Relaxed structures: AlOCl on HfSSe

In the stack, the two sheets are strained by up to about 3% to share a cell.

The stack (Al26Cl26Hf12O26S12Se12), relaxed in r2SCAN+rVV10:
114
Lattice="11.1703 0 0 0.0111 12.9161 0 0 0 25.4176" pbc="T T F"
S 0.001 2.152 7.017
S 3.726 2.153 7.017
S 7.45 2.153 7.017
S 1.866 5.383 7.016
S 5.591 5.383 7.016
S 9.314 5.383 7.016
S 0.007 8.611 7.018
S 3.732 8.612 7.018
S 7.455 8.612 7.018
S 1.872 11.839 7.016
S 5.596 11.84 7.017
S 9.318 11.84 7.016
Hf -0.001 0 8.386
Hf 3.723 0.001 8.385
Hf 7.447 0 8.386
Hf 1.864 3.23 8.384
Hf 5.588 3.23 8.384
Hf 9.311 3.229 8.385
Hf 0.005 6.458 8.386
Hf 3.729 6.459 8.385
Hf 7.453 6.458 8.386
Hf 1.87 9.688 8.387
Hf 5.593 9.688 8.387
Hf 9.317 9.688 8.388
Se 1.859 1.076 9.968
Se 5.584 1.081 9.973
Se 9.307 1.075 9.977
Se 0.004 4.302 9.971
Se 3.73 4.307 9.967
Se 7.452 4.307 9.975
Se 1.871 7.532 9.976
Se 5.595 7.536 9.979
Se 9.317 7.533 9.982
Se 3.731 10.765 9.978
Se 7.455 10.765 9.983
Se 11.177 10.762 9.981
Cl 5.896 0.164 13.42
Cl 2.464 1.164 13.425
Cl 10.195 2.16 13.415
Cl 6.756 3.147 13.415
Cl 3.317 4.143 13.426
Cl 11.054 5.143 13.421
Cl 7.618 6.132 13.413
Cl 4.179 7.123 13.415
Cl 0.743 8.121 13.415
Cl 8.48 9.112 13.414
Cl 5.048 10.102 13.416
Cl 1.611 11.101 13.414
Cl 9.343 12.092 13.412
Al 9.763 0.665 15.091
Al 6.326 1.66 15.091
Al 2.89 2.655 15.095
Al 10.624 3.647 15.092
Al 7.188 4.642 15.091
Al 3.752 5.635 15.093
Al 0.315 6.629 15.092
Al 8.05 7.622 15.09
Al 4.614 8.615 15.09
Al 1.177 9.608 15.09
Al 8.911 10.601 15.09
Al 5.476 11.595 15.092
Al 2.04 12.588 15.092
O 0.31 0.17 15.531
O 8.044 1.163 15.531
O 4.608 2.158 15.532
O 1.171 3.15 15.532
O 8.906 4.144 15.531
O 5.47 5.137 15.531
O 2.033 6.131 15.532
O 9.767 7.125 15.533
O 6.331 8.118 15.531
O 2.895 9.11 15.532
O 10.63 10.106 15.531
O 7.194 11.099 15.532
O 3.758 12.092 15.532
O 5.895 0.17 16.315
O 2.459 1.163 16.315
O 10.193 2.157 16.313
O 6.758 3.151 16.313
O 3.321 4.144 16.316
O 11.055 5.137 16.315
O 7.619 6.131 16.313
O 4.183 7.125 16.314
O 0.746 8.118 16.314
O 8.48 9.111 16.313
O 5.044 10.105 16.313
O 1.608 11.098 16.313
O 9.343 12.093 16.313
Al 4.177 0.666 16.754
Al 0.741 1.66 16.753
Al 8.475 2.654 16.754
Al 5.039 3.647 16.754
Al 1.602 4.642 16.755
Al 9.338 5.634 16.755
Al 5.901 6.627 16.754
Al 2.465 7.622 16.754
Al 10.198 8.614 16.755
Al 6.762 9.608 16.754
Al 3.326 10.602 16.755
Al 11.061 11.595 16.754
Al 7.624 12.589 16.754
Cl 0.311 0.17 18.428
Cl 8.045 1.163 18.428
Cl 4.608 2.157 18.428
Cl 1.172 3.15 18.428
Cl 8.905 4.144 18.428
Cl 5.469 5.138 18.428
Cl 2.033 6.132 18.428
Cl 9.77 7.123 18.429
Cl 6.331 8.118 18.428
Cl 2.895 9.114 18.428
Cl 10.629 10.105 18.428
Cl 7.195 11.098 18.428
Cl 3.757 12.093 18.428
